Relaxed structures: In0.1875Ga0.8125As0.5P0.5/GaAs0.8125P0.1875 on GaAs(001)

Each layer is strained to the substrate's lattice, and an alloy is one quasirandom cell.

A superlattice of the two layers (As32Ga44In4P16), relaxed in r2SCAN:
96
Lattice="7.9917 0 0 0 7.9917 0 0 0 33.5125" pbc="T T T"
In 0.007 0.017 0.711
Ga 4.04 4.037 0.699
Ga 7.953 3.987 0.732
Ga 3.999 7.947 0.718
As 2.019 3.996 2.101
P 5.979 3.99 2.077
As 2.088 0.004 2.234
As 5.911 0.01 2.217
Ga 5.959 2.091 3.532
Ga 6.007 5.905 3.477
Ga 2.043 2.044 3.59
Ga 1.991 5.954 3.564
P 7.979 2.112 4.824
P 7.96 5.884 4.809
P 4.02 2.034 4.945
As 4.038 5.972 4.928
In 7.924 7.984 6.219
Ga 4.068 0.045 6.284
Ga 4.016 3.966 6.316
Ga 7.967 4.009 6.253
P 5.991 3.984 7.645
P 1.993 4.065 7.553
As 2.078 7.915 7.673
P 5.916 0.023 7.758
Ga 2.034 5.897 9.031
Ga 5.959 5.961 8.999
Ga 5.996 2.042 9.052
In 1.981 2.081 9.102
As 7.979 5.884 10.375
P 7.867 2.113 10.466
As 4.011 5.948 10.502
As 4.1 2.022 10.593
In 7.97 0.024 11.848
Ga 7.908 3.968 11.904
Ga 4.017 7.964 11.925
Ga 4.065 4.005 12.002
As 1.965 3.979 13.296
As 2.064 0.01 13.374
P 6.017 3.998 13.359
As 5.927 7.982 13.418
Ga 6.037 5.933 14.733
Ga 1.953 5.97 14.721
Ga 2.003 2.016 14.77
Ga 5.989 2.052 14.752
P 3.999 2.026 16.087
P 7.988 2.003 16.081
P 0.002 5.984 16.077
As 3.992 5.962 16.087
Ga 4.001 0.045 17.41
Ga 0.004 3.999 17.409
Ga 7.987 7.985 17.396
Ga 3.992 3.947 17.467
As 1.997 0.001 18.817
As 5.995 0 18.825
As 1.987 3.992 18.849
As 6.004 3.994 18.842
Ga 1.985 1.991 20.238
Ga 6.007 1.994 20.237
Ga 2.039 5.999 20.251
Ga 5.953 5.996 20.253
As 3.996 1.996 21.622
As 0 5.997 21.635
P 3.996 5.995 21.614
As 0 1.993 21.661
Ga 3.996 4.043 22.984
Ga 3.996 7.944 22.985
Ga 0 4.003 23.055
Ga 0 7.983 23.059
As 2.023 4.004 24.434
As 5.969 4.005 24.435
As 2.022 7.983 24.431
As 5.97 7.983 24.432
Ga 2.053 1.996 25.839
Ga 5.94 1.995 25.84
Ga 2.046 5.996 25.85
Ga 5.947 5.997 25.852
As 0.002 1.996 27.216
P 3.995 1.99 27.204
As 0.002 5.995 27.216
P 3.995 6.003 27.203
Ga 3.997 3.999 28.5
Ga 3.993 7.99 28.542
Ga 0 4.003 28.627
Ga 0.004 7.984 28.632
As 2.049 4.009 29.966
As 5.944 4.008 29.968
As 2.027 7.982 30.016
As 5.967 7.983 29.998
Ga 2.04 2.024 31.381
Ga 5.954 2.012 31.371
Ga 2.078 5.97 31.432
Ga 5.923 5.983 31.42
As 7.989 2.101 32.711
As 7.99 5.899 32.74
As 4.001 1.994 32.842
P 4.007 5.995 32.844
